Relaxed structures: P-421m BaSe3(001) on I4/mmm Ca4As2O(001)

2 cells of BaSe3(001) on 5 of Ca4As2O(001), with [110] along [2-10]; the film is strained by −2.0% and −2.0% in the plane and +1.7% along its normal. The learned potential PET-MAD placed the film on the substrate, for up to three pairs of terminations. DFT then relaxed up to 6 Å on each side of the interface, with the rest of the substrate held and the rest of the film rigid, and the same atoms of each slab alone.

The interface (30 As, 24 Ba, 60 Ca, 15 O and 72 Se atoms), relaxed in r2SCAN+rVV10:
201
Lattice="4.5304 9.0607 0 -9.0607 4.5304 0 0 0 61.44" pbc="T T F"
Ca 0.002 0.004 6.575
Ca -4.529 4.535 6.575
Ca 0.001 4.535 6.575
Ca -4.529 9.065 6.575
Ca 0.002 9.065 6.575
As -2.268 2.263 6.981
As -6.798 6.793 6.981
As -2.268 6.793 6.981
As 2.263 6.793 6.981
As -2.268 11.324 6.981
O -4.531 4.529 9.046
O -0.001 4.529 9.046
O -4.531 9.06 9.046
O -0.001 9.06 9.046
O 4.53 9.06 9.046
Ca -0.003 2.265 9.095
Ca -6.798 4.53 9.092
Ca -2.268 4.53 9.092
Ca 2.263 4.53 9.092
Ca -4.533 6.795 9.095
Ca -0.003 6.795 9.095
Ca -2.268 9.061 9.092
Ca 2.263 9.061 9.092
Ca -4.533 11.326 9.095
Ca -0.003 11.326 9.095
As -2.265 2.265 11.193
As -6.796 6.795 11.193
As -2.265 6.795 11.193
As 2.265 6.795 11.193
As -2.265 11.326 11.193
Ca 0 0 11.723
Ca -4.53 4.53 11.723
Ca 0 4.53 11.723
Ca -4.53 9.061 11.723
Ca 0 9.061 11.723
Ca -2.265 2.265 14.138
Ca -6.796 6.795 14.138
Ca -2.265 6.795 14.138
Ca 2.265 6.795 14.138
Ca -2.265 11.326 14.138
As 0 0 14.667
As -4.53 4.53 14.667
As 0 4.53 14.667
As -4.53 9.061 14.667
As 0 9.061 14.667
Ca -4.53 2.265 16.77
O -2.265 2.265 16.77
Ca 0 2.265 16.77
Ca -6.796 4.53 16.77
Ca -2.265 4.53 16.77
Ca 2.265 4.53 16.77
O -6.796 6.795 16.77
Ca -4.53 6.795 16.77
O -2.265 6.795 16.77
Ca 0 6.795 16.77
O 2.265 6.795 16.77
Ca -2.265 9.061 16.77
Ca 2.265 9.061 16.77
Ca -4.53 11.326 16.77
O -2.265 11.326 16.77
As 0 0 18.872
As -4.53 4.53 18.872
As 0 4.53 18.872
As -4.53 9.061 18.872
As 0 9.061 18.872
Ca -2.265 2.265 19.402
Ca -6.796 6.795 19.402
Ca -2.265 6.795 19.402
Ca 2.265 6.795 19.402
Ca -2.265 11.326 19.402
Ca 0 0 21.817
Ca -4.53 4.53 21.817
Ca 0 4.53 21.817
Ca -4.53 9.061 21.817
Ca 0 9.061 21.817
As -2.265 2.265 22.346
As -6.796 6.795 22.346
As -2.265 6.795 22.346
As 2.265 6.795 22.346
As -2.265 11.326 22.346
O -4.536 4.543 24.185
O -4.53 9.055 24.345
Ca -4.49 2.276 24.359
Ca -0.065 2.266 24.37
O -9.039 4.522 24.425
Ca -2.292 4.549 24.411
Ca -6.765 4.572 24.425
Ca 2.276 4.572 24.437
Ca 2.264 9.044 24.397
O -0.003 9.056 24.369
O 0.004 4.538 24.461
Ca -4.491 6.781 24.497
Ca -0.004 6.807 24.461
Ca -2.262 9.006 24.457
Ca -4.57 11.32 24.451
As -2.271 2.257 26.327
As -2.242 11.329 26.425
As -6.87 6.893 26.481
As 2.267 6.816 26.556
As -2.302 6.767 26.662
Ca -0.097 4.555 26.978
Ca -0.091 0.132 27.055
Ca 0.199 9.113 27.107
Ca -4.554 9.084 27.279
Ca -4.194 4.195 27.5
Se -6.668 5.704 28.613
Se -1.395 11.081 28.683
Se 2.421 9.091 29.197
Se -1.635 4.104 29.429
Se -4.77 9.093 30.047
Se -1.628 2.002 30.623
Ba -3.338 6.43 30.894
Ba 1.534 3.344 31.151
Ba -4.671 11.998 31.217
Ba -0.125 10.063 31.354
Se -6.08 4.455 31.873
Se 0.796 6.629 31.961
Se -4.112 3.738 32.998
Se -1.09 7.488 33.132
Se -7.808 5.314 33.252
Se 2.491 5.784 33.369
Se -2.792 10.698 33.548
Se -0.723 3.857 33.574
Se 2.18 9.368 33.574
Se -4.699 7.232 33.667
Se -1.486 2.069 34.928
Se -3.742 9.003 34.926
Ba -2.635 5.533 35.576
Ba -7.166 7.801 35.574
Ba -0.37 10.066 35.574
Ba -4.9 12.329 35.576
Se -6.033 4.405 36.328
Se 0.762 6.67 36.328
Se -4.276 3.505 37.656
Se -7.792 5.3 37.655
Se 2.519 5.77 37.656
Se -0.997 7.565 37.655
Se -0.606 3.893 37.794
Se -4.666 7.172 37.794
Se 2.13 9.437 37.794
Se -2.872 10.688 37.794
Se -1.505 2.135 39.123
Se -3.77 8.93 39.123
Ba -2.635 5.533 39.876
Ba -7.166 7.801 39.874
Ba -0.37 10.066 39.874
Ba -4.9 12.329 39.876
Se -6.033 4.405 40.628
Se 0.762 6.67 40.628
Se -4.276 3.505 41.956
Se -7.792 5.3 41.955
Se 2.519 5.77 41.956
Se -0.997 7.565 41.955
Se -0.606 3.893 42.095
Se -4.666 7.172 42.094
Se 2.13 9.437 42.094
Se -2.872 10.688 42.095
Se -1.505 2.135 43.423
Se -3.77 8.93 43.423
Ba -2.635 5.533 44.177
Ba -7.166 7.801 44.175
Ba -0.37 10.066 44.175
Ba -4.9 12.329 44.177
Se -6.033 4.405 44.929
Se 0.762 6.67 44.929
Se -4.276 3.505 46.257
Se -7.792 5.3 46.256
Se 2.519 5.77 46.257
Se -0.997 7.565 46.256
Se -0.606 3.893 46.395
Se -4.666 7.172 46.395
Se 2.13 9.437 46.395
Se -2.872 10.688 46.395
Se -1.505 2.135 47.724
Se -3.77 8.93 47.724
Ba -2.635 5.533 48.477
Ba -7.166 7.801 48.475
Ba -0.37 10.066 48.475
Ba -4.9 12.329 48.477
Se -6.033 4.405 49.229
Se 0.762 6.67 49.229
Se -4.253 3.511 50.541
Se -7.818 5.293 50.537
Se 2.542 5.776 50.541
Se -1.022 7.558 50.537
Se -0.606 3.933 50.695
Se -4.67 7.126 50.697
Se 2.125 9.391 50.697
Se -2.871 10.728 50.695
Se -1.51 2.135 51.944
Se -3.775 8.93 51.944
Ba -2.64 5.536 52.816
Ba -7.168 7.802 52.812
Ba -0.373 10.067 52.812
Ba -4.905 12.331 52.816
Se -6.033 4.401 53.419
Se 0.763 6.666 53.419
Se -4.305 3.536 54.797
Se -7.761 5.266 54.791
Se 2.49 5.801 54.797
Se -0.965 7.532 54.791

The strained slab of P-421m BaSe3(001) alone (24 Ba and 72 Se atoms), relaxed in r2SCAN+rVV10:
96
Lattice="4.5304 9.0607 0 -9.0607 4.5304 0 0 0 40.32" pbc="T T F"
Se -0.651 3.838 7.412
Se -4.642 7.182 7.41
Se 2.153 9.447 7.41
Se -2.916 10.634 7.412
Se -1.515 2.112 8.792
Se -3.78 8.907 8.792
Ba -2.644 5.515 9.351
Ba -7.174 7.78 9.351
Ba -0.378 10.045 9.351
Ba -4.909 12.311 9.351
Se -6.042 4.381 10.179
Se 0.754 6.646 10.179
Se -4.259 3.49 11.448
Se -7.824 5.271 11.448
Se 2.536 5.755 11.448
Se -1.029 7.536 11.448
Se -0.635 3.869 11.663
Se -4.654 7.153 11.666
Se 2.141 9.418 11.666
Se -2.9 10.665 11.663
Se -1.514 2.115 13.01
Se -3.779 8.911 13.01
Ba -2.644 5.51 13.713
Ba -7.175 7.778 13.711
Ba -0.38 10.043 13.711
Ba -4.91 12.306 13.713
Se -6.043 4.381 14.464
Se 0.753 6.647 14.464
Se -4.286 3.482 15.793
Se -7.802 5.277 15.792
Se 2.51 5.747 15.793
Se -1.006 7.542 15.792
Se -0.616 3.869 15.931
Se -4.675 7.149 15.931
Se 2.12 9.414 15.931
Se -2.881 10.665 15.931
Se -1.515 2.112 17.259
Se -3.78 8.907 17.259
Ba -2.644 5.51 18.013
Ba -7.175 7.778 18.011
Ba -0.38 10.043 18.011
Ba -4.91 12.306 18.013
Se -6.043 4.381 18.765
Se 0.753 6.647 18.765
Se -4.286 3.482 20.093
Se -7.802 5.277 20.092
Se 2.51 5.747 20.093
Se -1.006 7.542 20.092
Se -0.616 3.869 20.231
Se -4.675 7.149 20.231
Se 2.12 9.414 20.231
Se -2.881 10.665 20.231
Se -1.515 2.112 21.56
Se -3.78 8.907 21.56
Ba -2.644 5.51 22.314
Ba -7.175 7.778 22.312
Ba -0.38 10.043 22.312
Ba -4.91 12.306 22.314
Se -6.043 4.381 23.066
Se 0.753 6.647 23.066
Se -4.286 3.482 24.394
Se -7.802 5.277 24.393
Se 2.51 5.747 24.394
Se -1.006 7.542 24.393
Se -0.616 3.869 24.532
Se -4.675 7.149 24.532
Se 2.12 9.414 24.532
Se -2.881 10.665 24.532
Se -1.515 2.112 25.86
Se -3.78 8.907 25.86
Ba -2.644 5.51 26.614
Ba -7.175 7.778 26.612
Ba -0.38 10.043 26.612
Ba -4.91 12.306 26.614
Se -6.043 4.381 27.366
Se 0.753 6.647 27.366
Se -4.263 3.488 28.678
Se -7.828 5.27 28.673
Se 2.533 5.753 28.678
Se -1.032 7.535 28.673
Se -0.615 3.909 28.832
Se -4.68 7.103 28.834
Se 2.116 9.368 28.834
Se -2.881 10.705 28.832
Se -1.519 2.112 30.08
Se -3.785 8.907 30.08
Ba -7.178 7.779 30.949
Ba -0.382 10.044 30.949
Ba -2.65 5.513 30.953
Ba -4.915 12.308 30.953
Se -6.042 4.378 31.556
Se 0.753 6.643 31.556
Se -4.315 3.513 32.934
Se -7.77 5.243 32.928
Se 2.481 5.778 32.934
Se -0.975 7.508 32.928
